Relaxed surfaces of SiSeCl2P4 (P-1)

Miller indices refer to the conventional cell with roughly a = 9.0 Å, b = 6.6 Å, c = 26.9 Å, alpha = 86.5°, beta = 94.2°, gamma = 90.0°. A slab's termination, or an adsorbate's site, needn't be the most stable one. Unless it was free, the lattice is the bulk crystal's, which may come from another functional.

A (001) slab (16 Cl, 32 P, 8 Se and 8 Si atoms), relaxed in r2SCAN+rVV10 with the first 36 atoms held:
64
Lattice="6.5718 0 0 0 9.1682 0 0 0 37.1349" pbc="T T F"
Cl 2.451 0.31 11.627
Cl 0.835 4.894 11.627
Cl 6.227 1.684 12.631
Cl 3.63 6.269 12.631
Cl 2.942 2.9 13.969
Cl 0.344 7.484 13.969
Cl 5.737 4.274 14.974
Cl 4.121 8.858 14.974
Si 3.839 3.81 15.561
Si 6.019 8.394 15.562
Se 0.628 1.031 16.254
Se 2.658 5.615 16.254
Se 3.84 2.515 17.421
Se 6.018 7.099 17.421
Si 2.757 4.366 18.148
Si 0.529 8.951 18.148
Cl 0.912 3.952 18.917
Cl 2.374 8.537 18.917
Cl 6.051 0.676 19.65
Cl 3.807 5.26 19.65
P 1.64 1.674 22.721
P 4.918 1.677 22.747
P 3.28 3.15 22.731
P 6.564 3.147 22.714
P 1.644 6.258 22.721
P 4.937 6.26 22.748
P 0.003 7.733 22.73
P 3.292 7.731 22.715
P 1.642 0.863 24.824
P 4.927 0.855 24.841
P 0.003 3.964 24.815
P 3.281 3.968 24.829
P 1.641 5.447 24.823
P 4.93 5.439 24.842
P 3.281 8.549 24.816
P 0.003 8.552 24.828
Cl 2.909 3.969 6.877
Cl 0.377 8.553 6.877
Cl 4.113 0.691 7.823
Cl 5.745 5.275 7.823
Si 5.999 0.246 8.462
Si 3.858 4.83 8.462
Se 0.563 2.072 9.176
Se 2.723 6.656 9.177
Se 3.893 3.551 10.338
Se 5.965 8.135 10.338
Si 0.556 0.778 11.037
Si 2.729 5.362 11.037
P 3.284 1.893 28.073
P 6.571 1.893 28.073
P 1.642 3.371 28.08
P 4.928 3.37 28.08
P 3.284 6.477 28.073
P 6.571 6.477 28.073
P 1.642 7.955 28.08
P 4.927 7.954 28.079
P 3.285 1.077 30.171
P 6.571 1.077 30.171
P 1.641 4.19 30.175
P 4.927 4.189 30.175
P 3.284 5.661 30.171
P 6.57 5.661 30.171
P 1.642 8.774 30.176
P 4.928 8.773 30.175

A (001) slab (16 Cl, 32 P, 8 Se and 8 Si atoms), relaxed in r2SCAN+rVV10:
64
Lattice="6.5718 0 0 0 9.1682 0 0 0 38.861" pbc="T T F"
Cl 5.404 0.262 6.906
Cl 1.179 4.846 6.906
Cl 2.554 1.556 7.827
Cl 4.027 6.141 7.829
Si 4.431 1.102 8.49
Si 2.15 5.686 8.49
Se 5.56 2.911 9.257
Se 1.02 7.494 9.257
Se 2.217 4.37 10.336
Se 4.363 8.955 10.335
Si 5.425 1.627 11.121
Si 1.155 6.21 11.121
Cl 0.685 1.206 11.919
Cl 5.895 5.79 11.92
Cl 4.346 2.495 12.619
Cl 2.234 7.079 12.619
P 1.65 0.423 15.697
P 4.933 0.426 15.712
P 3.275 3.537 15.732
P 6.568 3.534 15.704
P 1.637 5.01 15.713
P 4.92 5.007 15.696
P 0.002 8.118 15.704
P 3.295 8.121 15.733
P 1.638 1.242 17.796
P 4.932 1.245 17.808
P 3.284 2.716 17.825
P 6.571 2.725 17.807
P 1.638 5.829 17.808
P 4.932 5.825 17.795
P 3.287 7.3 17.826
P 6.57 7.309 17.806
P 1.643 3.787 21.035
P 1.646 8.371 21.036
P 3.292 0.677 21.065
P 6.569 0.674 21.053
P 4.931 3.778 21.055
P 3.292 5.258 21.053
P 6.569 5.262 21.066
P 4.931 8.362 21.054
P 6.568 1.493 23.149
P 1.635 2.966 23.128
P 3.293 6.076 23.148
P 1.655 7.55 23.129
P 3.28 1.495 23.164
P 4.927 2.969 23.157
P 0.01 6.08 23.165
P 4.934 7.553 23.157
Cl 2.696 4.008 26.242
Cl 0.584 8.592 26.242
Cl 4.245 0.712 26.941
Cl 5.606 5.297 26.941
Si 6.077 0.292 27.74
Si 3.775 4.877 27.74
Se 0.567 2.132 28.526
Se 2.713 6.717 28.525
Se 3.91 3.593 29.604
Se 5.942 8.176 29.604
Si 0.499 0.817 30.371
Si 2.78 5.401 30.371
Cl 2.376 0.363 31.034
Cl 0.902 4.946 31.032
Cl 6.097 1.656 31.955
Cl 3.751 6.241 31.955
